Relaxed point defects in Lu3TaO7 (C2221)

Each is one defect in a periodic cell, named by the atoms that it adds and removes. Nearby atoms may have rearranged, and its site needn't be the most stable one. Unless it was free, the lattice is the bulk crystal's, which may come from another functional.

Lu in place of one O atom (Lu19O41Ta6, charge +5), loosely relaxed in r2SCAN:
66
Lattice="3.7185 -5.1627 -7.3057 3.7185 5.1627 -7.3057 7.4371 0 7.3057" pbc="T T T"
Lu 7.041 -0.084 -10.966
O 7.511 1.493 -9.316
O 7.384 -1.382 -9.168
Lu 5.724 2.789 -9.195
Lu 5.418 -2.491 -9.142
O 11.228 -0.697 -9.105
Lu 7.854 0.141 -7.662
O 9.741 1.382 -7.655
O 5.798 -3.987 -7.502
O 5.457 0.492 -7.51
Ta 11.168 0.058 -7.292
O 9.646 -1.206 -7.119
O 6.171 3.595 -7.121
O 7.08 -1.718 -6.006
Lu 9.056 -2.69 -5.556
Lu 9.466 2.502 -5.558
Lu 5.912 -0.132 -5.468
O 3.809 0.835 -5.54
O 11.076 0.801 -5.462
O 3.656 3.733 -5.496
O 3.6 -3.954 -5.406
O 7.579 1.19 -5.428
Lu 5.599 -3.217 -5.342
Lu 5.416 2.714 -5.347
O 4.838 -1.475 -4.189
O 9.529 -1.166 -3.981
O 12.558 -1.301 -3.886
O 9.032 3.874 -3.862
O 2.051 -1.194 -3.827
O 5.948 3.98 -3.799
Ta 3.556 0.001 -3.674
Ta 11.11 -0.008 -3.674
O 9.014 -3.862 -3.536
O 5.393 1.077 -3.537
O 12.595 1.267 -3.385
O 2.343 1.436 -3.442
O 6.337 -3.661 -3.332
Lu 7.875 0.323 -3.262
O 9.791 1.345 -3.166
O 11.13 -3.766 -1.91
Lu 9.386 -2.482 -1.943
Lu 5.506 -2.288 -1.903
O 3.751 -0.693 -1.9
Lu 5.651 2.746 -1.875
O 7.515 -1.216 -1.768
O 11.074 -0.855 -1.824
O 7.442 1.614 -1.676
Lu 9.196 2.897 -1.735
O 11.19 3.772 -1.715
O 5.093 1.312 -0.28
O 8.927 -3.784 -0.225
O 9.524 1.219 -0.194
Ta 10.977 0.066 -0.104
Lu 10.933 -5.077 -0.046
Ta 3.651 -0.028 -0.033
Lu 7.089 0.117 0.038
O 5.222 -1.243 0.187
O 8.913 3.947 0.292
O 10.534 -1.545 0.607
O 7.505 -1.382 1.666
O 3.683 0.544 1.813
O 7.328 1.433 1.828
Lu 9.343 2.406 1.815
Lu 9.173 -2.736 1.879
Lu 7.299 -0.021 3.594
Ta 3.814 0.015 3.703

Lu in place of one O atom (Lu19O41Ta6, charge -1), loosely relaxed in r2SCAN:
66
Lattice="3.7185 -5.1627 -7.3057 3.7185 5.1627 -7.3057 7.4371 0 7.3057" pbc="T T T"
Lu 7.69 0.132 -10.941
Lu 5.488 -2.403 -9.28
O 7.493 -1.358 -9.322
O 11.125 -0.71 -9.183
Lu 5.735 2.777 -9.239
O 7.429 1.455 -9.016
O 5.978 -3.835 -7.637
O 4.88 1.563 -7.568
O 9.74 1.357 -7.527
O 5.539 -1.202 -7.361
Lu 7.559 -0.077 -7.337
Ta 11.125 -0.02 -7.33
O 9.536 -1.256 -7.15
O 5.983 3.957 -7.112
Ta 3.964 -0.024 -6.883
Lu 5.619 -2.433 -5.552
Lu 5.514 2.378 -5.579
O 3.881 -3.823 -5.527
Lu 9.141 -2.666 -5.459
O 7.47 -1.386 -5.498
O 7.517 1.359 -5.544
O 3.751 3.865 -5.523
O 11.109 0.58 -5.447
Lu 9.465 2.38 -5.442
Ta 4.05 0 -4.119
O 2.558 -1.566 -3.987
O 5.919 3.965 -3.993
O 8.851 3.964 -3.963
O 12.38 -1.473 -3.92
O 9.538 -1.225 -3.809
Ta 7.356 -5.09 -3.745
O 5.548 -1.275 -3.709
Lu 7.407 -0.029 -3.708
O 2.314 1.147 -3.683
O 5.366 1.382 -3.577
Ta 11.113 -0.041 -3.486
O 5.877 -3.854 -3.367
O 12.759 1.106 -3.407
O 8.78 -3.774 -3.257
O 9.817 1.419 -3.333
Lu 5.74 2.834 -1.986
O 3.786 -0.732 -1.89
O 7.457 1.479 -1.897
O 11.147 -3.666 -1.813
Lu 5.442 -2.356 -1.778
O 11.099 3.856 -1.781
O 7.445 -1.291 -1.694
O 11.113 -0.735 -1.72
Lu 9.434 -2.279 -1.629
Lu 9.269 2.558 -1.551
O 5.186 1.383 -0.382
O 8.948 -4.005 -0.236
Ta 3.729 0.034 -0.16
Lu 7.028 0.219 -0.21
Lu 0.375 0.073 -0.023
O 9.438 1.057 0.102
O 5.251 -1.189 0.296
O 8.62 3.651 0.291
O 9.871 -1.516 0.428
Lu 9.245 -3.142 1.848
O 3.783 0.834 1.773
O 7.216 1.134 1.928
Lu 9.588 2.579 1.858
O 7.552 -1.686 2
Lu 9.021 -0.229 1.96
Lu 6.827 0.119 3.932

Lu in place of one O atom (Lu19O41Ta6, charge -3), loosely relaxed in r2SCAN:
66
Lattice="3.7185 -5.1627 -7.3057 3.7185 5.1627 -7.3057 7.4371 0 7.3057" pbc="T T T"
Lu 7.001 0.052 -10.968
O 7.502 -1.38 -9.21
O 7.427 1.453 -9.222
Lu 5.509 -2.531 -9.102
O 11.235 -0.783 -9.069
Lu 5.437 2.436 -8.97
O 9.72 1.3 -7.645
O 5.854 -3.915 -7.47
Lu 7.86 0.082 -7.548
O 5.604 0.885 -7.378
Ta 11.25 0.039 -7.193
O 5.795 3.882 -7.193
O 9.715 -1.276 -7.071
O 7.215 -1.693 -5.837
O 3.596 -3.888 -5.559
O 3.77 0.942 -5.593
Lu 9.129 -2.712 -5.462
Lu 5.681 -0.257 -5.488
O 7.55 1.122 -5.513
Lu 9.44 2.389 -5.52
Lu 5.45 2.569 -5.533
Lu 5.639 -3.196 -5.369
O 11.121 0.738 -5.424
O 3.781 3.786 -5.254
O 4.843 -1.65 -4.037
O 9.582 -1.166 -3.861
O 6.323 3.664 -3.941
O 9.137 4.007 -3.91
O 12.62 -1.157 -3.806
Ta 3.572 -0.036 -3.773
O 5.39 1.068 -3.569
O 12.676 1.431 -3.569
Ta 7.591 5.12 -3.552
O 2.256 1.414 -3.451
O 9.604 1.516 -3.547
O 8.877 -3.747 -3.42
Lu 7.862 0.216 -3.378
O 6.053 -3.955 -3.334
Ta 11.103 0.166 -3.231
Lu 5.409 -2.358 -1.92
O 3.762 -0.574 -1.906
Lu 5.78 2.711 -1.942
O 11.198 3.858 -1.904
O 11.127 -3.803 -1.831
Lu 9.469 -2.286 -1.828
O 7.344 -1.297 -1.839
O 11.393 -1.142 -1.706
O 7.501 1.521 -1.739
Lu 9.426 2.599 -1.649
O 8.762 -3.714 -0.318
Ta 11.012 0.294 -0.329
O 5.12 1.305 -0.298
Lu 0.087 -0.035 -0.092
Ta 3.737 -0.017 -0.061
Lu 7.644 0.045 0.028
O 9.534 -1.151 0.128
O 9.3 1.372 0.128
O 4.858 -1.521 0.229
O 9.117 4.052 0.29
Lu 9.147 -2.661 1.704
O 7.356 -1.42 1.651
O 3.741 0.583 1.835
O 7.342 1.437 1.913
Lu 9.428 2.52 1.943
O 9.446 -1.122 3.255
Lu 7.399 -0.026 3.603

Lu in place of one O atom (Lu19O41Ta6, charge +2, atomic moments summing to 0.7 μB), loosely relaxed in r2SCAN:
66
Lattice="3.7185 -5.1627 -7.3057 3.7185 5.1627 -7.3057 7.4371 0 7.3057" pbc="T T T"
Lu 7.733 0.122 -10.929
Lu 5.509 -2.403 -9.257
O 7.47 -1.324 -9.288
O 11.151 -0.722 -9.18
Lu 5.722 2.788 -9.227
O 7.431 1.478 -9.045
O 5.966 -3.823 -7.591
O 9.735 1.352 -7.525
O 4.935 1.513 -7.424
O 5.543 -1.199 -7.288
Lu 7.584 -0.053 -7.33
Ta 11.125 -0.015 -7.33
O 9.542 -1.254 -7.174
Ta 3.952 -0.059 -7.121
O 5.969 3.957 -7.127
O 3.894 -3.833 -5.49
Lu 9.19 -2.665 -5.493
Lu 5.723 -2.565 -5.512
O 7.501 -1.397 -5.495
O 7.48 1.368 -5.499
Lu 9.461 2.4 -5.456
Lu 5.578 2.52 -5.538
O 3.742 3.827 -5.526
O 11.113 0.567 -5.442
O 2.589 -1.554 -4.019
O 5.951 3.995 -3.962
O 12.402 -1.443 -3.899
O 8.901 3.957 -3.938
O 9.581 -1.291 -3.807
Ta 3.975 -0.041 -3.829
Ta 7.434 -5.078 -3.7
O 5.556 -1.171 -3.728
Lu 7.643 -0.079 -3.695
O 2.181 1.084 -3.699
O 4.976 1.527 -3.638
Ta 11.111 -0.032 -3.531
O 5.935 -3.811 -3.398
O 12.645 1.181 -3.351
O 9.682 1.316 -3.37
O 8.837 -3.79 -3.251
O 7.358 1.468 -1.983
Lu 5.699 2.872 -1.961
O 3.733 -0.721 -1.887
O 11.174 -3.673 -1.79
Lu 5.469 -2.367 -1.781
O 11.093 3.821 -1.784
O 7.482 -1.318 -1.692
O 11.112 -0.756 -1.722
Lu 9.171 2.634 -1.674
Lu 9.44 -2.336 -1.614
O 5.137 1.382 -0.421
Lu 6.993 0.221 -0.261
O 8.981 -4.036 -0.205
Ta 3.714 0.059 -0.094
Lu 0.323 0.077 -0.02
O 9.496 1.046 0.023
O 5.224 -1.186 0.279
O 8.576 3.618 0.269
O 10.002 -1.554 0.463
O 3.788 0.841 1.784
Lu 9.519 2.615 1.841
Lu 9.254 -3.166 1.871
O 7.588 -1.692 1.949
Lu 9.025 -0.216 1.868
O 7.245 1.121 1.858
Lu 6.929 0.137 3.936

Lu in place of one O atom (Lu19O41Ta6, charge +4, atomic moments summing to 0.6 μB), relaxed in r2SCAN:
66
Lattice="3.7185 -5.1627 -7.3057 3.7185 5.1627 -7.3057 7.4371 0 7.3057" pbc="T T T"
Lu 7.067 -0.049 -10.982
O 7.514 1.484 -9.306
O 7.415 -1.365 -9.182
Lu 5.464 -2.499 -9.129
O 11.192 -0.73 -9.098
Lu 5.707 2.72 -9.101
Lu 7.862 0.151 -7.632
O 9.736 1.369 -7.649
O 5.87 -3.97 -7.511
O 5.42 0.839 -7.487
Lu 14.636 0.079 -7.351
Ta 11.16 0.029 -7.281
O 9.641 -1.223 -7.092
O 6.197 3.649 -7.087
O 7.131 -1.686 -5.954
O 3.595 -3.882 -5.457
Lu 9.091 -2.718 -5.525
Lu 5.826 -0.164 -5.516
O 3.705 0.736 -5.507
O 11.081 0.801 -5.455
O 7.564 1.173 -5.464
Lu 9.442 2.484 -5.527
O 3.688 3.749 -5.493
Lu 5.628 -3.198 -5.379
Lu 5.427 2.666 -5.39
O 4.841 -1.5 -4.168
O 12.6 -1.288 -3.925
O 9.571 -1.19 -3.938
O 2.06 -1.249 -3.81
O 6.024 3.911 -3.848
O 9.023 3.865 -3.844
Ta 3.53 -0.039 -3.659
Ta 11.148 -0.016 -3.662
O 5.379 1.074 -3.572
O 9.01 -3.863 -3.466
O 6.262 -3.724 -3.353
O 12.613 1.263 -3.379
O 2.299 1.392 -3.427
Lu 7.858 0.288 -3.317
O 9.786 1.32 -3.181
O 11.144 -3.74 -1.855
Lu 5.503 -2.302 -1.921
O 3.77 -0.71 -1.876
Lu 5.687 2.729 -1.895
Lu 9.417 -2.423 -1.842
O 7.477 -1.242 -1.821
O 11.252 -0.863 -1.816
O 7.47 1.566 -1.691
Lu 9.202 2.886 -1.746
O 11.192 3.799 -1.73
O 5.16 1.304 -0.277
O 8.911 -3.846 -0.249
O 9.659 1.388 -0.185
Ta 10.972 0.054 -0.124
Ta 3.711 -0.019 -0.024
Lu 7.163 0.056 0.049
O 5.262 -1.256 0.191
O 9.811 -1.367 0.255
O 8.912 3.943 0.303
Lu 9.132 -2.714 1.842
O 7.441 -1.388 1.766
O 3.75 0.589 1.822
O 7.359 1.414 1.83
Lu 9.375 2.395 1.821
Lu 7.309 -0.015 3.638
Ta 3.823 0.017 3.714

Lu in place of one O atom (Lu19O41Ta6, charge -2, atomic moments summing to 0.9 μB), loosely relaxed in r2SCAN:
66
Lattice="3.7185 -5.1627 -7.3057 3.7185 5.1627 -7.3057 7.4371 0 7.3057" pbc="T T T"
Lu 6.996 0.031 -10.971
O 7.501 -1.358 -9.201
O 7.441 1.462 -9.234
Lu 5.538 -2.544 -9.094
O 11.246 -0.783 -9.067
Lu 5.516 2.507 -9.032
Lu 7.873 0.112 -7.56
O 9.729 1.304 -7.645
O 5.829 -3.939 -7.457
O 5.526 0.977 -7.417
Ta 11.248 0.044 -7.183
O 5.777 3.866 -7.184
O 9.708 -1.273 -7.078
O 7.208 -1.689 -5.845
O 3.739 0.994 -5.595
O 3.593 -3.878 -5.523
Lu 9.13 -2.722 -5.487
Lu 5.696 -0.258 -5.526
O 7.534 1.136 -5.53
Lu 9.442 2.404 -5.51
Lu 5.451 2.584 -5.5
Lu 5.637 -3.208 -5.359
O 11.11 0.759 -5.422
O 3.77 3.792 -5.294
O 4.978 -1.619 -3.997
O 9.59 -1.18 -3.881
O 6.344 3.642 -3.928
O 9.147 4.002 -3.877
O 12.605 -1.161 -3.815
Ta 3.562 -0.057 -3.794
O 5.382 1.054 -3.573
Ta 7.58 5.132 -3.556
O 12.662 1.396 -3.545
O 9.574 1.508 -3.536
O 8.886 -3.752 -3.434
Lu 7.838 0.191 -3.378
O 2.311 1.432 -3.445
O 6.053 -3.981 -3.323
Ta 11.066 0.154 -3.236
O 11.142 -3.802 -1.86
Lu 5.432 -2.348 -1.909
O 3.733 -0.658 -1.903
Lu 5.743 2.696 -1.944
Lu 9.48 -2.303 -1.841
O 7.376 -1.31 -1.817
O 11.173 3.826 -1.833
O 11.443 -1.127 -1.708
O 7.475 1.505 -1.725
Lu 9.313 2.694 -1.726
O 8.819 -3.741 -0.302
Ta 10.983 0.207 -0.306
O 5.055 1.31 -0.326
Lu 0.049 0.005 -0.079
Ta 3.707 -0.04 -0.074
Lu 7.715 0.061 0.019
O 9.423 1.456 0.048
O 9.541 -1.171 0.144
O 4.869 -1.504 0.247
O 9.081 4.045 0.305
Lu 9.14 -2.676 1.731
O 7.368 -1.41 1.656
O 3.739 0.571 1.829
O 7.369 1.416 1.885
Lu 9.405 2.525 1.958
O 9.438 -1.165 3.328
Lu 7.378 -0.038 3.616

Lu in place of one Ta atom (Lu19O42Ta5, charge -2), loosely relaxed in r2SCAN:
66
Lattice="3.7185 -5.1627 -7.3057 3.7185 5.1627 -7.3057 7.4371 0 7.3057" pbc="T T T"
Lu 7.207 0 -10.945
Lu 5.702 2.757 -9.186
O 7.472 -1.389 -9.12
O 11.158 -0.768 -9.139
O 7.4 1.4 -9.069
Lu 5.423 -2.392 -9.027
O 4.949 1.338 -7.7
O 5.819 -3.814 -7.455
O 9.619 1.241 -7.525
Lu 7.748 -0.01 -7.315
Ta 11.181 -0.007 -7.321
O 5.806 3.805 -7.159
O 9.621 -1.258 -7.1
O 4.995 -1.31 -6.937
Lu 5.415 2.384 -5.585
O 3.707 -3.842 -5.48
Lu 5.7 -2.764 -5.452
Lu 9.173 -2.747 -5.521
O 7.43 -1.414 -5.532
O 3.699 0.76 -5.464
O 11.147 0.761 -5.488
O 7.454 1.369 -5.521
Lu 9.471 2.436 -5.46
O 7.459 -4.248 -5.399
O 3.705 3.711 -5.431
O 2.427 -1.372 -4.06
O 6.143 3.777 -4.05
O 9.765 -1.266 -3.981
O 5.301 -1.274 -3.876
O 8.946 3.904 -3.884
O 12.698 -1.29 -3.816
Ta 7.386 -5.147 -3.693
Lu 7.157 -0.013 -3.705
Ta 3.706 -0.039 -3.612
Ta 11.169 0.014 -3.646
O 12.754 1.256 -3.498
O 8.938 -3.874 -3.383
O 5.246 1.264 -3.45
O 5.92 -3.937 -3.329
O 2.381 1.309 -3.254
O 9.966 1.431 -3.269
O 7.505 1.438 -2
Lu 9.411 -2.345 -1.874
O 7.426 -1.347 -1.911
O 3.733 -0.919 -1.893
Lu 5.76 2.715 -1.858
O 11.136 -3.698 -1.825
Lu 5.444 -2.417 -1.79
O 11.137 -0.754 -1.824
O 11.141 3.849 -1.831
Lu 9.171 2.761 -1.749
O 8.769 -3.814 -0.353
O 5.493 1.325 -0.206
O 9.544 1.299 -0.15
Lu 0.335 0.002 0.004
Lu 3.788 -0.009 0.008
Lu 7.352 -0.014 0.011
Ta 11.067 0.007 0.019
O 5.478 -1.345 0.202
O 9.555 -1.288 0.163
O 8.771 3.815 0.376
Lu 9.167 -2.771 1.747
O 7.43 1.352 1.931
Lu 9.417 2.36 1.916
O 7.479 -1.436 1.958
Lu 7.114 0.022 3.697

Lu in place of one Ta atom (Lu19O42Ta5, charge -1, atomic moments summing to 0.9 μB), loosely relaxed in r2SCAN:
66
Lattice="3.7185 -5.1627 -7.3057 3.7185 5.1627 -7.3057 7.4371 0 7.3057" pbc="T T T"
Lu 7.225 0.015 -10.933
Lu 5.687 2.747 -9.173
O 7.474 -1.377 -9.134
O 11.171 -0.758 -9.141
O 7.403 1.399 -9.066
Lu 5.43 -2.384 -9.026
O 4.969 1.338 -7.668
O 5.844 -3.832 -7.463
O 9.604 1.242 -7.492
Lu 7.717 -0.031 -7.315
Ta 11.175 -0.01 -7.322
O 9.616 -1.255 -7.103
O 5.813 3.804 -7.149
O 5.052 -1.301 -6.97
Lu 5.413 2.387 -5.575
O 3.691 -3.817 -5.492
Lu 5.711 -2.775 -5.464
Lu 9.181 -2.751 -5.527
O 7.432 -1.426 -5.514
O 3.686 0.743 -5.455
O 11.162 0.746 -5.483
O 7.445 1.347 -5.495
O 7.467 -4.254 -5.402
Lu 9.414 2.33 -5.386
O 3.719 3.725 -5.424
O 2.239 -1.303 -4.042
O 9.755 -1.257 -3.977
O 6.168 3.752 -4.034
O 5.243 -1.304 -3.9
O 8.98 3.913 -3.887
O 12.691 -1.299 -3.817
Lu 7.121 -0.053 -3.708
Ta 3.671 -0.046 -3.604
Ta 11.177 -0.001 -3.642
O 12.762 1.255 -3.498
O 8.946 -3.869 -3.383
O 5.21 1.236 -3.43
O 5.919 -3.95 -3.335
O 2.373 1.315 -3.253
O 9.969 1.453 -3.307
O 7.513 1.435 -1.999
Lu 9.408 -2.345 -1.867
O 7.411 -1.331 -1.898
O 3.752 -0.952 -1.889
Lu 5.75 2.724 -1.871
O 11.132 -3.681 -1.831
Lu 5.459 -2.457 -1.778
O 11.128 -0.737 -1.82
Lu 9.187 2.783 -1.761
O 11.143 3.863 -1.826
O 8.751 -3.796 -0.344
O 5.484 1.339 -0.233
O 9.544 1.287 -0.178
Lu 7.447 0.117 -0.091
Lu 0.337 -0.006 0.005
Lu 3.8 -0.007 0.005
Ta 11.09 -0.003 0.031
O 9.586 -1.292 0.191
O 5.516 -1.33 0.323
O 8.788 3.821 0.362
Lu 9.187 -2.807 1.734
O 7.418 -1.426 1.808
O 7.455 1.346 1.909
Lu 9.43 2.378 1.912
Ta 3.69 0.005 3.603
Lu 7.14 0.079 3.727

Ta in place of one O atom (Lu18O41Ta7, charge +1), loosely relaxed in r2SCAN:
66
Lattice="3.7185 -5.1627 -7.3057 3.7185 5.1627 -7.3057 7.4371 0 7.3057" pbc="T T T"
Lu 7.422 0.095 -10.89
O 7.525 -1.355 -9.231
O 11.141 -0.727 -9.17
Lu 5.683 2.779 -9.201
Lu 5.479 -2.29 -9.106
O 7.378 1.439 -8.993
O 5.989 -3.831 -7.591
O 9.663 1.295 -7.491
O 4.815 1.575 -7.549
Lu 7.659 -0.065 -7.283
Ta 11.125 -0.014 -7.319
O 5.557 -1.158 -7.243
O 9.596 -1.306 -7.124
O 5.978 3.938 -7.098
Ta 3.948 -0.013 -6.864
Lu 5.485 2.387 -5.562
O 3.847 -3.817 -5.51
Lu 9.156 -2.733 -5.479
Lu 5.681 -2.544 -5.515
O 7.514 1.372 -5.502
O 3.803 3.851 -5.478
O 7.516 -1.407 -5.4
O 11.167 0.586 -5.442
Lu 9.458 2.404 -5.425
O 2.386 -1.482 -4.089
Ta 3.958 -0.036 -4.119
O 6.1 3.827 -4.003
O 9.871 -1.389 -3.896
O 2.024 0.991 -3.885
O 12.747 -1.289 -3.768
O 8.998 3.952 -3.839
Ta 7.36 -5.105 -3.73
O 5.425 -1.331 -3.737
Lu 7.24 0.012 -3.701
Ta 11.165 -0.027 -3.477
O 5.273 1.321 -3.548
O 5.866 -3.937 -3.363
O 12.773 1.214 -3.438
O 8.823 -3.767 -3.293
O 9.861 1.389 -3.327
Lu 5.732 2.825 -1.973
O 3.7 -0.759 -1.92
O 7.472 1.48 -1.919
Lu 5.405 -2.423 -1.785
O 7.419 -1.298 -1.795
Lu 9.173 2.806 -1.805
O 11.135 3.908 -1.786
O 11.168 -3.602 -1.716
Lu 9.419 -2.263 -1.693
O 11.146 -0.718 -1.694
O 5.176 1.348 -0.393
O 8.827 -3.891 -0.3
Lu 6.992 0.169 -0.27
Ta 3.72 0.007 -0.176
Lu 0.393 0.037 0.025
O 8.759 3.734 0.221
O 5.221 -1.234 0.262
O 9.361 0.96 0.263
O 9.867 -1.461 0.444
O 7.591 -1.581 1.711
Lu 9.241 -3.142 1.783
O 3.789 0.785 1.777
Ta 9.014 -0.226 1.86
O 7.3 1.068 1.877
Lu 9.541 2.678 1.865
Lu 6.951 0.248 3.997

Ta in place of one O atom (Lu18O41Ta7, charge +3), loosely relaxed in r2SCAN:
66
Lattice="3.7185 -5.1627 -7.3057 3.7185 5.1627 -7.3057 7.4371 0 7.3057" pbc="T T T"
Lu 7.39 0.022 -10.869
O 11.131 -0.74 -9.159
Lu 5.712 2.799 -9.244
Lu 5.452 -2.313 -9.057
O 7.501 -1.376 -9.127
O 7.374 1.413 -9.019
O 5.968 -3.875 -7.585
O 4.808 1.592 -7.592
O 9.623 1.286 -7.497
Lu 7.699 -0.074 -7.263
Ta 11.134 0.045 -7.342
O 9.675 -1.314 -7.082
O 5.418 -1.245 -7.09
O 5.968 3.902 -7.119
Ta 3.969 0.029 -7.009
O 3.811 -3.883 -5.522
Lu 5.78 -2.81 -5.503
Lu 9.166 -2.739 -5.473
O 11.191 0.582 -5.45
O 7.514 1.371 -5.484
Lu 5.533 2.42 -5.545
O 3.76 3.707 -5.468
O 7.506 -1.445 -5.407
Lu 9.464 2.401 -5.43
O 2.417 -1.427 -4.099
Ta 3.982 -0.013 -3.998
O 6.024 3.839 -3.954
O 5.332 -1.357 -3.901
O 9.92 -1.398 -3.921
O 2.231 1.098 -3.945
O 8.957 3.918 -3.847
Ta 7.357 -5.149 -3.702
O 12.783 -1.227 -3.689
Lu 7.273 0.001 -3.711
Ta 11.16 0.014 -3.487
O 5.247 1.335 -3.485
O 12.729 1.269 -3.452
O 5.891 -3.916 -3.397
O 8.818 -3.792 -3.33
O 9.797 1.355 -3.345
O 7.379 -1.307 -1.852
O 3.744 -0.743 -1.925
O 7.472 1.464 -1.853
Lu 5.733 2.818 -1.9
O 11.158 3.864 -1.862
O 11.144 -3.649 -1.753
Lu 5.4 -2.451 -1.817
Lu 9.409 -2.27 -1.759
Lu 9.176 2.788 -1.806
O 11.142 -0.709 -1.696
O 8.71 -3.733 -0.317
O 5.171 1.325 -0.341
Lu 6.976 0.104 -0.248
Ta 3.708 -0.014 -0.149
Lu 0.291 -0.082 0.017
O 8.974 3.965 0.132
O 5.211 -1.262 0.262
O 9.556 1.09 0.325
O 9.827 -1.383 0.422
Lu 9.239 -3.105 1.778
O 7.587 -1.483 1.815
Ta 9.071 -0.169 1.848
O 3.761 0.739 1.784
O 7.413 1.157 1.87
Lu 9.325 2.81 1.859
Lu 6.922 0.189 3.943

Ta in place of one O atom (Lu18O41Ta7, charge +5), loosely relaxed in r2SCAN:
66
Lattice="3.7185 -5.1627 -7.3057 3.7185 5.1627 -7.3057 7.4371 0 7.3057" pbc="T T T"
Lu 7.723 0.106 -10.902
O 7.463 -1.292 -9.191
O 11.152 -0.715 -9.19
Lu 5.676 2.757 -9.185
Lu 5.498 -2.283 -9.097
O 7.419 1.484 -9.027
O 5.994 -3.793 -7.563
O 9.735 1.318 -7.525
O 4.807 1.577 -7.386
Lu 7.699 -0.029 -7.291
Ta 11.155 -0.045 -7.337
O 9.604 -1.289 -7.156
Ta 3.929 -0.044 -7.208
O 5.463 -1.136 -7.101
O 5.964 3.963 -7.118
O 3.909 -3.809 -5.462
Lu 5.821 -2.694 -5.48
Lu 9.232 -2.704 -5.5
O 7.556 -1.435 -5.49
O 11.153 0.566 -5.452
O 7.488 1.392 -5.488
Lu 9.462 2.424 -5.481
Lu 5.579 2.567 -5.508
O 3.734 3.853 -5.495
O 2.444 -1.516 -4.066
O 5.447 -1.133 -3.89
O 2.037 0.943 -3.92
O 8.967 3.95 -3.907
O 5.972 3.989 -3.934
O 12.438 -1.452 -3.785
O 9.645 -1.318 -3.828
Ta 7.459 -5.085 -3.685
Ta 3.923 -0.065 -3.717
Lu 7.715 -0.079 -3.719
Ta 11.117 -0.024 -3.576
O 4.756 1.591 -3.644
O 5.978 -3.797 -3.414
O 9.69 1.311 -3.4
O 8.877 -3.794 -3.279
O 12.651 1.177 -3.35
O 7.373 1.475 -2.013
O 3.651 -0.732 -1.904
Lu 9.12 2.794 -1.875
Lu 5.675 2.854 -1.943
O 11.214 -3.61 -1.764
Lu 5.465 -2.412 -1.782
O 7.454 -1.328 -1.781
O 11.106 3.862 -1.799
O 11.03 -0.698 -1.688
Lu 9.398 -2.369 -1.639
O 5.138 1.352 -0.434
Lu 6.995 0.192 -0.317
O 9.015 -4.06 -0.21
Ta 3.713 0.052 -0.058
Lu 0.312 0.076 -0.002
O 5.218 -1.212 0.236
O 8.624 3.59 0.192
O 9.49 0.927 0.286
O 9.937 -1.534 0.496
O 7.666 -1.61 1.785
Ta 9.068 -0.282 1.842
O 3.822 0.804 1.786
O 7.377 1.009 1.819
Lu 9.286 -3.221 1.863
Lu 9.469 2.69 1.86
Lu 7.019 0.211 3.971

Ta in place of one O atom (Lu18O41Ta7, charge +7), loosely relaxed in r2SCAN:
66
Lattice="3.7185 -5.1627 -7.3057 3.7185 5.1627 -7.3057 7.4371 0 7.3057" pbc="T T T"
Lu 7.53 0.166 -10.872
O 7.453 -1.263 -9.163
O 11.172 -0.664 -9.186
Lu 5.52 -2.305 -9.037
Lu 5.534 2.569 -8.982
O 7.381 1.428 -8.938
O 5.976 -3.811 -7.453
O 9.695 1.251 -7.438
Lu 4.014 -5.031 -7.271
Ta 11.116 -0.133 -7.33
O 9.581 -1.466 -7.214
Ta 3.889 -0.17 -7.16
Lu 7.694 -0.083 -7.247
O 4.831 1.432 -7.229
O 5.486 -1.186 -7.077
O 5.921 3.907 -7.129
Lu 5.661 2.568 -5.486
O 3.806 3.992 -5.498
O 3.846 -3.662 -5.436
Lu 9.293 -2.665 -5.354
Lu 5.805 -2.639 -5.397
O 7.585 -1.443 -5.405
O 11.134 0.575 -5.426
O 7.541 1.393 -5.405
Lu 9.469 2.414 -5.401
O 3.519 -0.6 -5.216
O 6.049 3.981 -3.954
O 8.966 3.917 -3.851
O 9.743 -1.296 -3.776
O 4.429 1.842 -3.833
Ta 7.486 -5.078 -3.74
O 12.608 -1.376 -3.719
Lu 7.773 -0.076 -3.688
O 5.547 -0.94 -3.642
Ta 11.2 0.013 -3.564
O 5.985 -3.796 -3.436
Ta 4.008 0.075 -3.43
O 12.766 1.249 -3.431
O 8.934 -3.804 -3.338
O 9.797 1.315 -3.263
O 7.339 1.527 -2.076
Lu 5.621 2.905 -2.059
O 3.301 -0.988 -2
O 7.45 -1.36 -1.777
Lu 9.098 2.779 -1.767
O 11.227 -3.622 -1.744
Lu 5.442 -2.523 -1.737
Lu 9.388 -2.41 -1.689
O 11.128 -0.727 -1.652
O 11.067 3.818 -1.66
O 4.804 0.903 -1.384
Lu 6.797 0.192 -0.541
O 8.986 -4.127 -0.231
Ta 3.616 -0.03 -0.108
O 5.192 -1.213 0.25
O 8.574 3.551 0.347
O 9.522 -1.448 0.362
O 9.644 1.061 0.376
O 7.246 0.883 1.602
Lu 9.236 -3.219 1.732
O 3.96 0.794 1.693
Ta 8.875 -0.168 1.764
Lu 9.661 2.746 1.945
O 7.842 -1.622 2.442
O 9.326 0.721 3.436
Lu 7.039 0.074 4.067
